Relaxed surfaces of Y6Pt7Ag (R-3)

Miller indices refer to the conventional cell with roughly a = 13.2 Å, c = 5.7 Å. A slab's termination, or an adsorbate's site, needn't be the most stable one. Unless it was free, the lattice is the bulk crystal's, which may come from another functional.

A (11-20) slab (4 Ag, 28 Pt and 24 Y atoms), relaxed in r2SCAN:
56
Lattice="5.767 0 0 -1.9223 15.2073 0 0 0 28.4699" pbc="T T F"
Pt -1.877 15.078 7.832
Ag 2.987 0.098 7.858
Y -0.598 12.713 8.561
Y 3.163 4.99 8.655
Pt 0.225 4.67 8.916
Pt 2.193 12.196 8.929
Y 0.999 1.973 9.341
Y 3.098 9.6 9.454
Pt 3.844 2.394 9.77
Pt 0.154 10.049 9.813
Y 0.518 7.185 10.173
Y 2.678 14.653 10.292
Pt 3.48 6.979 10.693
Pt -0.158 14.577 10.802
Pt 4.173 12.006 11.106
Pt 2.137 4.377 11.17
Y 5.039 4.314 11.632
Y 1.309 11.848 11.701
Pt -0.177 1.395 12.089
Pt 1.687 8.91 12.097
Y 2.65 1.759 12.429
Y 4.479 9.445 12.568
Pt -0.271 6.882 13.087
Pt 1.761 14.42 13.238
Y 2.561 6.284 13.376
Y -1.18 13.915 13.366
Ag 0.948 3.684 14.118
Pt 3.822 3.78 14.197
Pt 0.022 11.427 14.273
Ag 2.896 11.523 14.352
Y 5.025 1.292 15.104
Y 1.284 8.923 15.094
Pt 2.083 0.788 15.232
Pt 4.116 8.326 15.383
Y -0.635 5.762 15.902
Y 1.195 13.448 16.041
Pt 2.158 6.297 16.373
Pt -1.746 13.812 16.381
Y 2.536 3.359 16.769
Y -1.195 10.893 16.838
Pt 1.707 10.83 17.3
Pt -0.328 3.201 17.363
Pt 4.003 0.63 17.668
Pt 0.365 8.228 17.777
Y 1.167 0.555 18.178
Y 3.326 8.022 18.297
Pt 3.69 5.158 18.657
Pt 0 12.813 18.699
Y 0.747 5.607 19.016
Y 2.845 13.235 19.129
Pt 1.651 3.011 19.541
Pt 3.619 10.537 19.554
Y 0.682 10.217 19.815
Y 4.442 2.494 19.908
Pt 5.722 0.13 20.638
Ag 0.858 15.109 20.612

A (11-20) slab (2 Ag, 14 Pt and 12 Y atoms), relaxed in r2SCAN with the first 11 atoms held:
28
Lattice="5.767 0 0 1.9223 7.6036 0 0 0 27.6148" pbc="T T F"
Y 5.093 4.307 11.65
Pt 5.54 1.363 12.115
Y 2.596 1.816 12.505
Pt 5.54 6.857 13.183
Y 2.596 6.293 13.38
Ag 0.961 3.802 14.235
Pt 3.845 3.802 14.235
Y 5.093 1.31 15.09
Pt 2.15 0.747 15.287
Y 5.093 5.788 15.965
Pt 2.15 6.241 16.355
Ag 2.959 0.061 7.817
Pt 1.96 7.493 7.837
Y 3.185 5.1 8.554
Pt 5.986 4.675 8.893
Y 1.026 1.987 9.364
Pt 3.852 2.411 9.82
Y 6.462 7.1 10.278
Pt 3.626 6.984 10.828
Pt 2.181 4.429 11.116
Y 2.592 3.291 16.776
Pt 5.496 3.205 17.312
Pt 4.174 0.572 17.757
Y 1.36 0.435 18.254
Pt 3.721 5.14 18.643
Y 6.565 5.583 19.019
Pt 1.652 2.962 19.53
Y 4.468 2.547 19.793

A (10-10) slab (3 Ag, 21 Pt and 18 Y atoms), relaxed in r2SCAN with the first 16 atoms held:
42
Lattice="5.767 0 0 0 13.1699 0 0 0 26.5348" pbc="T T F"
Y 5.093 1.73 11.281
Y 0.674 4.855 11.452
Pt 3.617 4.465 11.904
Y 3.171 7.44 11.957
Pt 0.227 7.637 12.521
Pt 2.15 9.998 12.651
Y 5.093 10.585 12.762
Ag 0.961 0 13.267
Pt 3.845 0 13.267
Y 2.596 2.585 13.773
Pt 5.54 3.172 13.884
Pt 1.695 5.533 14.014
Y 4.519 5.73 14.578
Pt 4.072 8.705 14.63
Y 1.248 8.315 15.083
Y 2.596 11.44 15.254
Y 4.329 11.363 7.878
Pt 1.511 11.365 8.202
Y 0.985 0.958 8.283
Pt 3.85 0.923 8.752
Pt 0.273 3.573 9.016
Y 3.231 3.985 8.988
Ag 4.818 6.664 9.461
Pt 1.934 6.501 9.557
Y 0.912 9.158 9.91
Pt 3.828 9.708 10.144
Pt 5.471 12.17 10.301
Pt 2.172 2.141 10.817
Y 2.57 12.306 10.807
Y 5.12 0.864 15.727
Pt 5.517 11.029 15.717
Pt 2.219 1 16.234
Pt 3.862 3.462 16.391
Y 1.011 4.012 16.625
Pt 5.756 6.669 16.978
Ag 2.871 6.506 17.074
Y 4.458 9.185 17.546
Pt 1.65 9.597 17.518
Pt 3.839 12.247 17.782
Pt 0.411 1.805 18.332
Y 0.937 12.212 18.251
Y 3.361 1.807 18.657

A (14-50) slab (5 Ag, 35 Pt and 30 Y atoms), relaxed in r2SCAN:
70
Lattice="5.767 0 0 1.9223 20.1173 0 0 0 25.8802" pbc="T T F"
Ag 2.946 8.556 7.722
Pt 3.44 14.011 7.786
Y 2.633 0.099 7.87
Y 5.039 2.727 7.87
Pt 5.824 8.569 7.901
Y 1.289 5.936 7.961
Y 4.633 11.168 8.011
Pt 4.11 5.406 8.13
Pt 1.709 11.895 8.131
Y 3.096 16.995 8.097
Pt 5.9 17.478 8.089
Pt 2.114 2.975 8.281
Y 6.17 14.511 8.274
Pt 7.515 19.922 8.277
Pt 6.066 4.431 10.109
Y 4.503 7.428 10.123
Y 1.361 9.852 10.091
Pt 3.683 1.271 10.178
Pt 1.879 15.897 10.409
Pt 3.707 18.912 10.381
Pt 6.016 12.536 10.489
Y 3.225 13.303 10.462
Ag 4.767 16.085 10.467
Y 3.201 4.204 10.64
Y 6.576 18.55 10.584
Y 0.762 1.515 10.66
Pt 1.694 6.947 10.697
Pt 4.15 10.323 10.746
Pt 5.564 8.434 12.564
Pt 2.22 11.674 12.555
Y 6.344 14.509 12.676
Y 3.154 17.086 12.826
Pt 1.922 2.874 12.94
Ag 4.806 2.874 12.94
Y 0.642 5.493 12.873
Pt 3.566 6.108 12.91
Y 3.203 0.255 13.007
Pt 2.201 19.757 12.97
Y 2.613 8.779 13.054
Y 5.19 11.356 13.204
Pt 3.547 14.191 13.325
Pt 5.97 17.431 13.316
Pt 1.617 15.542 15.135
Y 0.644 1.544 15.241
Y 3.083 4.233 15.22
Pt 4.073 18.918 15.183
Y 4.958 7.315 15.296
Ag 1 9.78 15.413
Y 2.542 12.562 15.418
Pt 5.517 13.329 15.391
Pt 2.06 6.953 15.499
Pt 3.888 9.968 15.471
Pt 5.928 4.477 15.703
Pt 3.545 1.317 15.771
Y 4.406 16.013 15.789
Y 7.031 18.437 15.757
Pt 1.731 2.773 17.599
Pt 4.019 5.943 17.603
Y 5.364 11.355 17.606
Pt 4.058 13.97 17.749
Pt 5.502 0.342 17.751
Pt 5.634 8.387 17.791
Y 2.671 8.87 17.783
Y 6.901 14.697 17.869
Y 4.478 19.929 17.919
Y 4.573 3.021 18.01
Y 1.212 5.648 18.01
Pt 5.709 17.296 17.98
Pt 2.327 11.854 18.094
Ag 2.821 17.309 18.158

A (41-50) slab (5 Ag, 35 Pt and 30 Y atoms), relaxed in r2SCAN:
70
Lattice="5.767 0 0 -1.9223 20.1173 0 0 0 27.6647" pbc="T T F"
Pt 2.173 16.946 8.008
Y -0.552 17.752 8.159
Y 2.434 4.839 8.271
Pt 1.362 12.498 8.353
Pt -0.398 5.07 8.565
Y 4.275 12.656 8.655
Ag 2.877 0.391 8.8
Pt -1.914 20.114 8.854
Y 4.602 7.697 9.148
Pt 4.101 15.405 9.415
Pt 1.736 7.342 9.561
Y 1.201 14.923 9.72
Y 4.931 2.541 9.757
Y 1.313 10.297 10.053
Pt 2.066 2.854 10.221
Pt 4.171 10.259 10.332
Y 2.41 18.18 10.409
Pt 3.511 5.382 10.832
Pt -0.337 17.451 10.958
Pt -0.065 12.717 11.21
Y 0.618 5.344 11.307
Ag 2.778 12.692 11.252
Y 1.243 0.218 11.377
Pt 0.079 8.354 11.805
Pt 4.051 0.562 11.924
Y 3.031 7.903 12.237
Y -1.335 15.15 12.316
Pt 1.639 15.933 12.506
Pt 0.322 2.652 12.589
Y 3.259 3.236 12.885
Pt 3.55 18.15 13.001
Pt 1.668 10.453 13.104
Y 4.506 10.965 13.121
Pt 1.922 5.748 13.832
Ag 4.806 5.748 13.832
Y 0.602 18.271 13.797
Y 1.32 13.342 13.868
Y 5.106 0.531 14.544
Pt 2.177 1.042 14.561
Pt 4.139 13.463 14.664
Y 0.586 8.26 14.78
Pt 3.523 8.844 15.075
Pt 0.283 15.68 15.159
Y 3.258 16.463 15.349
Y 0.813 3.593 15.428
Pt -0.206 10.934 15.74
Pt 3.765 3.141 15.859
Y 2.601 11.277 16.288
Y 3.227 6.152 16.358
Ag -0.855 18.921 16.413
Pt 1.987 18.896 16.454
Pt 2.26 14.162 16.707
Pt 0.334 6.114 16.833
Pt 5.441 1.237 17.333
Y -0.487 13.433 17.256
Pt 1.779 8.642 17.444
Y 2.532 1.199 17.611
Y 4.681 8.955 17.908
Y 0.721 16.69 17.945
Pt 2.108 4.154 18.104
Pt 3.589 16.208 18.249
Y 5.01 3.798 18.516
Pt 3.836 11.499 18.811
Ag 0.967 11.104 18.865
Y 3.414 18.957 19.009
Pt 4.243 6.426 19.1
Pt 0.56 19.115 19.312
Y 1.411 6.657 19.394
Y 2.475 13.861 19.506
Pt -0.251 14.667 19.657

A (4-3-11) slab (8 Ag, 56 Pt and 48 Y atoms), relaxed in r2SCAN:
112
Lattice="12.2556 0 0 1.313 16.9901 0 0 0 26.3939" pbc="T T F"
Ag 11.342 15.7 7.924
Pt 5.364 5.04 8.427
Y 1.277 11.254 8.429
Pt 6.001 13.529 8.425
Y 0.621 2.719 8.493
Pt 7.199 0.654 8.645
Pt 7.863 9.196 8.672
Pt 10.23 4.087 8.835
Y 3.344 7.071 8.777
Pt 10.942 12.677 8.81
Y 3.964 15.505 8.79
Y 4.876 2.286 8.89
Y 5.562 10.786 8.878
Pt 0.126 0.007 9.068
Y 7.969 6.348 9.066
Y 8.591 14.794 9.052
Pt 0.873 8.599 9.161
Pt 2.683 4.322 9.349
Y 10.488 9.836 9.418
Pt 3.361 12.761 9.446
Y 9.777 1.351 9.454
Pt 7.523 3.434 9.54
Pt 8.192 11.905 9.592
Y 12.204 5.913 9.656
Pt 5.689 7.926 9.95
Y 12.985 14.26 9.858
Pt 6.308 16.417 9.93
Ag 2.444 1.133 10.292
Ag 3.157 9.73 10.278
Pt 10.011 7.373 10.956
Pt 10.671 15.82 10.958
Pt 11.701 2.968 11.079
Y 5.252 5.036 11.121
Pt 12.394 11.43 11.064
Y 5.913 13.523 11.132
Pt 2.357 6.397 11.408
Y 7.069 0.903 11.458
Y 7.769 9.409 11.486
Pt 3.064 14.843 11.514
Y 9.236 4.366 11.607
Y 9.946 12.843 11.605
Pt 4.554 2.292 11.782
Pt 5.263 10.807 11.799
Y 12.105 0.152 11.906
Y 12.771 8.657 11.951
Y 2.009 3.657 12.109
Pt 7.38 6.661 12.092
Pt 8.031 15.143 12.088
Y 2.675 12.098 12.217
Pt 11.898 5.611 12.415
Pt 9.669 1.478 12.531
Y 4.438 8.069 12.572
Pt 10.354 9.965 12.581
Pt 12.523 14.047 12.573
Y 5.131 16.533 12.599
Ag 6.755 3.371 13.197
Ag 7.47 11.905 13.196
Pt 1.702 1.229 13.821
Pt 3.871 5.311 13.813
Y 9.787 7.208 13.822
Y 10.407 15.734 13.795
Pt 4.556 13.799 13.863
Pt 2.327 9.665 13.978
Y 11.55 3.179 14.176
Pt 6.194 0.134 14.306
Pt 6.845 8.615 14.302
Y 12.216 11.619 14.285
Y 1.454 6.62 14.443
Y 2.12 15.124 14.488
Pt 8.962 4.47 14.595
Pt 9.671 12.984 14.611
Y 4.279 2.433 14.788
Y 4.989 10.91 14.787
Pt 11.161 0.434 14.88
Y 6.456 5.867 14.908
Y 7.156 14.373 14.936
Pt 11.868 8.879 14.986
Y 8.313 1.754 15.262
Pt 1.831 3.847 15.33
Y 8.973 10.24 15.273
Pt 2.524 12.309 15.315
Pt 4.214 7.904 15.438
Pt 4.867 16.446 15.436
Ag 11.068 5.546 16.116
Ag 11.781 14.143 16.102
Pt 8.536 7.351 16.444
Y 1.24 1.017 16.535
Pt 9.23 15.85 16.464
Y 2.021 9.363 16.738
Pt 6.033 3.371 16.802
Pt 10.864 2.515 16.948
Pt 6.702 11.842 16.854
Y 4.448 13.926 16.939
Y 3.737 5.44 16.976
Pt 11.542 10.954 17.045
Pt 1.097 6.678 17.233
Y 5.634 0.483 17.342
Y 6.256 8.928 17.328
Pt 1.843 15.27 17.326
Y 8.663 4.491 17.516
Y 9.349 12.99 17.504
Pt 3.283 2.599 17.584
Y 10.881 8.205 17.616
Pt 3.995 11.189 17.559
Y 11.574 16.761 17.604
Pt 6.362 6.08 17.722
Pt 7.026 14.623 17.749
Y 1.348 12.557 17.9
Pt 8.224 1.747 17.969
Y 0.692 4.023 17.965
Pt 8.861 10.237 17.967
Ag 4.196 16.566 18.47

A (02-21) slab (6 Ag, 42 Pt and 36 Y atoms), relaxed in r2SCAN:
84
Lattice="8.5204 0 0 3.3159 16.715 0 0 0 27.4649" pbc="T T F"
Pt 11.307 16.699 7.527
Y 5.372 0.564 8.256
Y 6.88 9.04 8.389
Ag 5.322 15.821 8.366
Y 8.945 5.672 8.53
Y 10.591 14.222 8.451
Ag 3.581 7.373 8.571
Pt 6.846 3.375 8.655
Pt 8.425 11.652 8.652
Pt 6.207 6.23 8.854
Pt 7.794 14.547 8.858
Y 4.103 4.207 9.196
Y 5.711 12.563 9.19
Pt 2.869 1.562 9.484
Pt 4.473 9.911 9.505
Y 8.476 1.148 9.994
Y 10.134 9.602 10.096
Pt 1.319 3.751 10.193
Pt 2.956 12.186 10.186
Pt 8.136 7.54 10.504
Pt 9.697 15.833 10.642
Pt 5.468 1.912 10.719
Pt 7.061 10.362 10.834
Y 8.729 12.889 11.149
Y 7.055 4.451 11.195
Y 5.244 7.707 11.206
Y 6.839 16.041 11.16
Pt 4.304 5.07 11.843
Pt 5.947 13.397 11.826
Y 1.581 5.978 12.048
Y 3.226 14.317 12.107
Y 3.06 2.528 12.327
Y 4.629 10.896 12.366
Pt 1.209 0.178 12.693
Pt 2.861 8.55 12.715
Pt 8.83 2.906 12.84
Pt 10.398 11.264 12.836
Y 8.4 9.133 13.048
Y 6.751 0.84 13.053
Pt 7.185 6.625 13.228
Pt 8.832 15.009 13.286
Ag 7.25 11.901 13.657
Ag 5.53 3.664 13.808
Pt 3.949 0.556 14.179
Pt 5.595 8.94 14.237
Y 4.381 6.432 14.417
Y 6.03 14.725 14.412
Pt 2.383 4.301 14.629
Pt 3.95 12.659 14.625
Pt 1.399 7.015 14.75
Pt 11.571 15.387 14.772
Y 8.152 4.669 15.099
Y 9.72 13.037 15.138
Y 1.034 1.248 15.358
Y 2.679 9.587 15.417
Pt 6.834 2.168 15.638
Pt 8.477 10.495 15.622
Y 4.052 2.676 16.316
Y 7.537 7.858 16.259
Y 5.725 11.114 16.27
Y 9.257 16.239 16.305
Pt 5.72 5.203 16.631
Pt 7.312 13.653 16.746
Pt 6.4 16.447 16.823
Pt 4.644 8.025 16.961
Pt 1.304 3.379 17.279
Pt 2.941 11.814 17.272
Y 2.647 5.963 17.369
Y 4.305 14.417 17.471
Pt 8.308 5.654 17.96
Pt 9.911 14.003 17.981
Y 7.069 3.002 18.275
Y 8.678 11.358 18.269
Pt 4.986 1.018 18.607
Pt 6.574 9.335 18.611
Pt 4.356 3.913 18.813
Pt 5.935 12.189 18.81
Ag 9.2 8.192 18.894
Y 3.836 9.893 18.935
Y 2.189 1.343 19.014
Y 5.901 6.525 19.076
Ag 10.775 16.459 19.099
Y 7.409 15.001 19.209
Pt 4.79 15.581 19.938

A (3-2-12) slab (5 Ag, 35 Pt and 30 Y atoms), relaxed in r2SCAN:
70
Lattice="8.5204 0 0 2.6022 14.1397 0 0 0 25.6624" pbc="T T F"
Ag 6.422 5.897 7.056
Pt 3.05 2.188 7.798
Y 2.469 11.161 7.833
Y 5.751 0.652 7.857
Pt 5.587 3.476 8.031
Y 7.813 8.801 8.017
Y 8.727 2.934 8.147
Y 3.198 5.355 8.104
Pt 2.085 8.153 8.144
Pt 8.92 5.898 8.206
Pt 5.521 10.657 8.247
Pt 11.035 14.126 8.227
Pt 8.113 11.926 8.379
Y 5.244 13.44 8.561
Y 6.758 5.201 9.997
Y 4.221 8.713 9.979
Pt 9.653 10.091 10.052
Pt 6.767 1.968 10.224
Y 3.908 2.739 10.33
Ag 1.215 1.191 10.439
Pt 1.37 4.292 10.404
Pt 3.802 11.565 10.377
Pt 6.988 8.073 10.538
Pt 7.171 13.994 10.544
Y 9.907 13.198 10.599
Y 9.745 7.166 10.749
Pt 3.942 5.863 10.776
Y 6.939 10.978 10.772
Pt 5.653 4.014 12.343
Y 8.336 2.678 12.538
Y 5.006 13.165 12.523
Pt 8.217 5.498 12.658
Pt 4.849 10.059 12.689
Y 2.126 10.718 12.722
Pt 2.602 1.873 12.831
Ag 8.164 8.943 12.831
Y 5.681 7.168 12.941
Pt 2.958 7.827 12.973
Pt 8.11 12.388 13.004
Y 5.389 1.068 13.125
Y 2.8 4.721 13.139
Pt 10.674 13.872 13.319
Y 9.388 6.908 14.89
Y 6.582 10.72 14.913
Pt 3.864 12.023 14.886
Pt 9.156 3.892 15.118
Y 6.42 4.688 15.063
Pt 9.339 9.813 15.125
Ag 3.989 2.556 15.224
Y 1.296 1.008 15.332
Pt 4.005 6.321 15.285
Pt 6.437 13.594 15.258
Pt 6.958 1.778 15.438
Pt 6.674 7.795 15.611
Y 3.586 9.173 15.683
Y 9.569 12.685 15.665
Y 2.563 4.446 17.102
Pt 8.214 5.96 17.284
Pt 5.292 3.76 17.436
Pt 2.286 7.229 17.415
Y 4.998 0.812 17.516
Pt 5.722 9.733 17.518
Pt 7.407 11.988 17.456
Pt 8.137 0.27 17.632
Y 8.514 9.085 17.645
Y 4.609 12.531 17.559
Y 7.974 3.094 17.805
Y 5.338 6.725 17.829
Pt 2.154 1.558 17.865
Ag 9.905 11.989 18.607

A (21-30) slab (8 Ag, 56 Pt and 48 Y atoms), relaxed in r2SCAN with the first 68 atoms held:
112
Lattice="5.767 0 0 0 34.8443 0 0 0 29.9224" pbc="T T F"
Y 5.093 19.903 11.848
Pt 2.15 0.312 11.914
Pt 2.15 29.56 11.904
Y 4.519 10.159 11.961
Y 4.519 14.722 11.974
Pt 1.922 4.978 12.087
Ag 4.806 4.978 12.087
Y 5.093 30.078 12.201
Y 5.093 34.64 12.214
Pt 1.695 9.643 12.261
Pt 1.695 15.24 12.271
Y 4.519 24.896 12.327
Pt 2.15 19.905 12.445
Pt 3.617 17.428 13.167
Y 1.248 12.437 13.284
Pt 4.072 22.093 13.341
Y 0.674 2.693 13.398
Y 0.674 7.255 13.411
Pt 4.072 27.69 13.351
Ag 0.961 32.355 13.524
Pt 3.845 32.355 13.524
Y 1.248 22.611 13.638
Pt 3.617 2.177 13.698
Pt 3.617 7.773 13.708
Y 1.248 27.174 13.651
Y 0.674 17.43 13.764
Pt 4.072 12.439 13.882
Pt 5.54 9.961 14.604
Y 3.171 4.97 14.721
Pt 0.227 14.627 14.778
Pt 0.227 20.223 14.787
Y 2.596 30.07 14.835
Y 2.596 34.633 14.848
Pt 0 24.889 14.961
Ag 2.883 24.889 14.961
Pt 5.54 0.307 15.145
Y 3.171 15.145 15.075
Y 3.171 19.707 15.088
Pt 5.54 29.554 15.135
Y 2.596 9.963 15.201
Pt 0.227 4.972 15.319
Pt 1.695 2.495 16.041
Pt 2.15 7.16 16.215
Pt 2.15 12.757 16.224
Y 5.093 32.348 16.158
Y 4.519 22.604 16.272
Y 4.519 27.166 16.285
Pt 1.922 17.422 16.398
Ag 4.806 17.422 16.398
Y 5.093 7.678 16.512
Y 5.093 12.24 16.525
Y 4.519 2.496 16.638
Pt 1.695 22.088 16.572
Pt 1.695 27.684 16.582
Pt 2.15 32.35 16.756
Pt 3.617 29.872 17.478
Y 1.248 24.881 17.595
Pt 4.072 5.29 17.661
Y 0.674 15.137 17.709
Y 0.674 19.7 17.722
Pt 4.072 34.538 17.651
Ag 0.961 9.956 17.835
Pt 3.845 9.956 17.835
Y 1.248 0.211 17.948
Y 1.248 4.774 17.962
Pt 3.617 14.621 18.009
Pt 3.617 20.218 18.019
Y 0.674 29.874 18.075
Y 4.313 32.41 7.852
Pt 1.871 27.291 8
Ag 4.715 27.49 7.983
Pt 1.497 32.318 8.146
Y 0.977 0.052 9.12
Y 0.637 25.07 9.138
Y 0.923 29.669 9.054
Ag 0.874 20.068 9.308
Pt 3.802 19.872 9.378
Pt 3.611 24.736 9.544
Pt 3.846 30.117 9.472
Pt 3.84 34.72 9.57
Pt 5.464 32.394 10.402
Y 2.546 17.687 10.546
Y 2.815 22.19 10.521
Y 3.1 27.347 10.48
Pt 0.183 2.233 10.688
Ag 2.735 12.446 10.718
Y 3.129 2.69 10.785
Pt 5.661 12.425 10.854
Pt 5.755 22.686 10.883
Y 2.56 32.347 10.917
Pt 5.529 17.214 10.993
Pt 0.183 27.388 10.986
Pt 1.651 24.921 11.78
Pt 4.122 24.89 18.103
Pt 0.314 32.589 18.94
Y 3.215 17.403 18.987
Pt 5.455 22.382 19.041
Pt 0.138 27.075 19.032
Y 2.64 12.226 19.119
Y 3.296 32.177 19.246
Pt 5.595 12.739 19.251
Y 3.073 27.57 19.304
Pt 0.313 17.397 19.527
Y 2.512 22.361 19.545
Pt 1.88 14.995 20.344
Pt 2.209 25.095 20.332
Pt 2.06 19.581 20.454
Y 5.158 24.733 20.657
Y 4.739 14.897 20.821
Y 4.981 20.055 20.781
Pt 4.271 17.51 21.772
Y 1.461 17.276 22.066

A (3-1-21) slab (6 Ag, 42 Pt and 36 Y atoms), relaxed in r2SCAN:
84
Lattice="10.8139 0 0 2.6126 15.4666 0 0 0 25.6584" pbc="T T F"
Pt 1.95 11.456 7.897
Ag 9.025 1.558 7.953
Pt 5.122 7.625 7.965
Pt 6.258 15.438 8.05
Pt 11.254 3.51 8.278
Y 4.037 13.225 8.527
Y 2.65 5.363 8.629
Y 5.83 1.739 8.65
Y 7.154 9.447 8.655
Y 11.171 13.702 8.827
Y 9.877 5.936 9.007
Pt 8.736 11.772 9.147
Pt 7.558 3.921 9.257
Y 3.631 9.514 9.347
Pt 13.376 15.431 9.501
Y 2.263 1.76 9.658
Pt 1.329 7.598 9.65
Y 10.97 10.211 9.873
Pt 5.855 11.599 9.929
Pt 4.562 3.891 9.982
Y 6.247 6.368 10.137
Y 7.494 14.132 10.121
Pt 7.43 0.42 10.547
Y 9.696 2.592 10.518
Pt 8.783 8.192 10.572
Pt 2.19 12.236 10.659
Pt 0.891 4.762 10.906
Ag 4.514 14.335 11.247
Ag 3.343 6.672 11.301
Pt 10.142 13.01 11.33
Pt 4.613 1.324 11.393
Pt 5.855 9.019 11.398
Pt 8.783 5.38 11.517
Y 8.052 10.857 11.84
Y 6.645 3.199 11.942
Pt 2.306 9.449 11.862
Y 12.427 14.758 12.084
Y 11.154 7.341 12.322
Pt 0.848 1.77 12.396
Y 4.402 11.437 12.39
Y 3.098 3.807 12.494
Pt 6.68 13.286 12.779
Pt 5.441 5.662 12.879
Y 9.023 15.141 13.165
Pt 8.659 1.711 13.262
Y 7.719 7.511 13.269
Y 11.78 11.607 13.337
Y 10.507 4.189 13.575
Y 2.862 0.281 13.716
Y 4.068 8.09 13.819
Pt 9.815 9.498 13.796
Pt 3.337 13.567 14.141
Pt 4.894 2.157 14.266
Pt 1.978 5.937 14.328
Pt 6.266 9.928 14.261
Ag 7.606 4.612 14.411
Ag 8.778 12.275 14.358
Pt 11.229 14.185 14.752
Pt 9.93 6.711 14.999
Y 10.626 0.889 15.141
Pt 2.078 3.061 15.112
Pt 3.338 10.756 15.087
Y 4.626 4.815 15.537
Y 5.874 12.58 15.522
Pt 6.265 7.349 15.73
Pt 7.559 15.056 15.676
Y 11.964 8.737 15.786
Y 7.245 1.721 16.001
Pt 10.792 11.349 16.008
Pt 9.559 3.517 16.158
Y 8.489 9.434 16.312
Pt 4.562 15.027 16.401
Pt 3.384 7.175 16.512
Y 2.244 13.012 16.651
Y 0.949 5.245 16.832
Y 3.678 1.742 17.008
Y 4.966 9.5 17.004
Y 9.47 13.585 17.029
Y 8.083 5.723 17.132
Pt 11.68 15.437 17.381
Pt 5.862 3.51 17.608
Ag 0.483 1.923 17.705
Pt 6.998 11.322 17.694
Pt 10.171 7.492 17.762
